Relaxed structures: P63/mmc Ti(0001) on Pmn21 TaIrTe4(001)

13 cells of Ti(0001) on 2 of TaIrTe4(001), with [5-4-10] along [100]; the film is strained by +4.1% and −4.9% in the plane and −0.3% along its normal. The learned potential PET-MAD placed the film on the substrate, for up to three pairs of terminations. DFT then relaxed up to 6 Å on each side of the interface, with the rest of the substrate held and the rest of the film rigid, and the same atoms of each slab alone.

The interface (Ir8Ta8Te32Ti65), relaxed in r2SCAN+rVV10:
113
Lattice="-7.6343 0 0 -3.8171 -12.5387 0 0 0 35.84" pbc="T T F"
Te -9.541 -10.31 7.068
Te -5.724 -10.31 7.068
Te -5.728 -3.87 7.084
Te -1.911 -3.87 7.084
Te -7.632 -7.126 7.526
Te -3.815 -7.126 7.526
Te -7.634 -0.829 7.648
Te -3.817 -0.829 7.648
Ir -7.636 -3.202 8.905
Ir -3.819 -3.202 8.905
Ta -7.631 -9.689 8.953
Ta -3.814 -9.689 8.953
Ir -9.541 -12.13 9.053
Ir -5.724 -12.13 9.053
Ta -5.72 -5.644 9.054
Ta -1.903 -5.644 9.054
Te -5.728 -1.971 10.274
Te -1.911 -1.971 10.274
Te -9.541 -8.204 10.457
Te -5.724 -8.204 10.457
Te -7.632 -11.502 10.881
Te -3.815 -11.502 10.881
Te -7.63 -5.001 10.931
Te -3.812 -5.001 10.931
Te -7.669 -8.884 13.823
Te -3.767 -8.872 13.836
Te -7.667 -2.39 13.832
Te -3.805 -2.425 13.767
Te -5.766 -5.452 14.224
Te -5.718 -11.971 14.363
Te -9.57 -11.946 14.412
Te -1.94 -5.709 14.476
Ir -5.733 -9.527 15.49
Ir -9.526 -9.613 15.664
Ta -1.946 -3.069 15.671
Ta -5.708 -2.911 15.699
Ir -3.825 -0.641 15.748
Ta -7.339 -7.089 15.771
Ta -4.228 -7.098 15.797
Ir -7.658 -0.625 15.823
Te -7.559 -10.763 17.073
Te -3.886 -10.696 17.078
Te -3.902 -4.513 17.267
Te -7.587 -4.427 17.34
Te -9.628 -7.594 17.442
Te -1.937 -1.332 17.698
Te -5.713 -1.201 17.777
Te -5.827 -7.551 18.012
Ti -1.994 -4.168 19.528
Ti -3.831 -12.015 19.635
Ti -9.161 -10.092 19.589
Ti -4.113 -9.156 19.739
Ti -4.678 -3.28 19.748
Ti -6.628 -11.191 19.832
Ti -4.249 -6.088 19.809
Ti -7.356 -2.48 19.893
Ti -7.088 -5.467 19.957
Ti -9.296 -7.177 20.093
Ti -4.98 -0.412 20.172
Ti -6.844 -8.409 20.258
Ti -2.326 -1.436 20.27
Ti -9.982 -11.472 22.033
Ti -4.964 -10.538 21.953
Ti -5.486 -4.805 22.026
Ti -8.199 -3.852 22.041
Ti -10.153 -8.742 22.067
Ti -5 -7.624 22.075
Ti -2.768 -5.705 22.089
Ti -0.584 -0.824 22.103
Ti -7.676 -9.864 22.166
Ti -3.215 -3.042 22.152
Ti -5.75 -2.042 22.157
Ti -7.75 -6.76 22.293
Ti -3.343 -0.006 22.298
Ti -3.824 -12.098 24.438
Ti -6.467 -11.133 24.438
Ti -9.11 -10.169 24.438
Ti -4.118 -9.204 24.438
Ti -6.761 -8.24 24.438
Ti -9.403 -7.275 24.438
Ti -4.412 -6.311 24.438
Ti -7.054 -5.346 24.438
Ti -2.062 -4.382 24.438
Ti -4.705 -3.417 24.438
Ti -7.348 -2.453 24.438
Ti -2.356 -1.488 24.438
Ti -4.999 -0.523 24.438
Ti -9.788 -11.595 26.786
Ti -4.796 -10.63 26.786
Ti -7.439 -9.666 26.786
Ti -10.081 -8.701 26.786
Ti -5.09 -7.737 26.786
Ti -7.732 -6.772 26.786
Ti -2.741 -5.808 26.786
Ti -5.383 -4.843 26.786
Ti -8.026 -3.879 26.786
Ti -3.034 -2.914 26.786
Ti -5.677 -1.95 26.786
Ti -0.685 -0.985 26.786
Ti -3.328 -0.021 26.786
Ti -3.814 -12.057 28.955
Ti -6.457 -11.092 28.955
Ti -9.1 -10.128 28.955
Ti -4.108 -9.163 28.955
Ti -6.751 -8.199 28.955
Ti -9.393 -7.234 28.955
Ti -4.402 -6.27 28.955
Ti -7.044 -5.305 28.955
Ti -2.053 -4.341 28.955
Ti -4.695 -3.376 28.955
Ti -7.338 -2.412 28.955
Ti -2.346 -1.447 28.955
Ti -4.989 -0.483 28.955

The strained slab of P63/mmc Ti(0001) alone (Ti65), relaxed in r2SCAN+rVV10:
65
Lattice="-7.6343 0 0 -3.8171 -12.5387 0 0 0 22.4" pbc="T T F"
Ti -3.92 -12.137 6.702
Ti -6.563 -11.173 6.699
Ti -9.204 -10.205 6.698
Ti -4.213 -9.243 6.703
Ti -6.856 -8.279 6.702
Ti -9.497 -7.312 6.698
Ti -4.508 -6.351 6.701
Ti -7.149 -5.385 6.7
Ti -2.157 -4.42 6.702
Ti -4.801 -3.455 6.701
Ti -7.442 -2.49 6.698
Ti -2.452 -1.528 6.701
Ti -5.094 -0.561 6.701
Ti -9.946 -11.671 8.85
Ti -4.956 -10.711 8.851
Ti -7.598 -9.747 8.851
Ti -10.238 -8.779 8.85
Ti -5.249 -7.816 8.853
Ti -7.892 -6.851 8.851
Ti -2.899 -5.888 8.85
Ti -5.541 -4.923 8.851
Ti -8.183 -3.956 8.85
Ti -3.194 -2.994 8.852
Ti -5.836 -2.028 8.851
Ti -0.844 -1.066 8.851
Ti -3.486 -0.1 8.851
Ti -3.931 -12.177 11.2
Ti -6.574 -11.213 11.2
Ti -9.217 -10.248 11.2
Ti -4.225 -9.284 11.2
Ti -6.868 -8.319 11.2
Ti -9.51 -7.355 11.2
Ti -4.519 -6.39 11.2
Ti -7.161 -5.426 11.2
Ti -2.17 -4.461 11.2
Ti -4.812 -3.497 11.2
Ti -7.455 -2.532 11.2
Ti -2.463 -1.568 11.2
Ti -5.106 -0.603 11.2
Ti -9.895 -11.675 13.548
Ti -4.903 -10.71 13.548
Ti -7.546 -9.746 13.548
Ti -10.188 -8.781 13.548
Ti -5.197 -7.817 13.548
Ti -7.839 -6.852 13.548
Ti -2.848 -5.888 13.548
Ti -5.49 -4.923 13.548
Ti -8.133 -3.958 13.548
Ti -3.141 -2.994 13.548
Ti -5.784 -2.029 13.548
Ti -0.792 -1.065 13.548
Ti -3.435 -0.1 13.548
Ti -3.921 -12.136 15.717
Ti -6.564 -11.172 15.717
Ti -9.207 -10.207 15.717
Ti -4.215 -9.243 15.717
Ti -6.858 -8.278 15.717
Ti -9.5 -7.314 15.717
Ti -4.509 -6.349 15.717
Ti -7.151 -5.385 15.717
Ti -2.16 -4.42 15.717
Ti -4.802 -3.456 15.717
Ti -7.445 -2.491 15.717
Ti -2.453 -1.527 15.717
Ti -5.096 -0.562 15.717
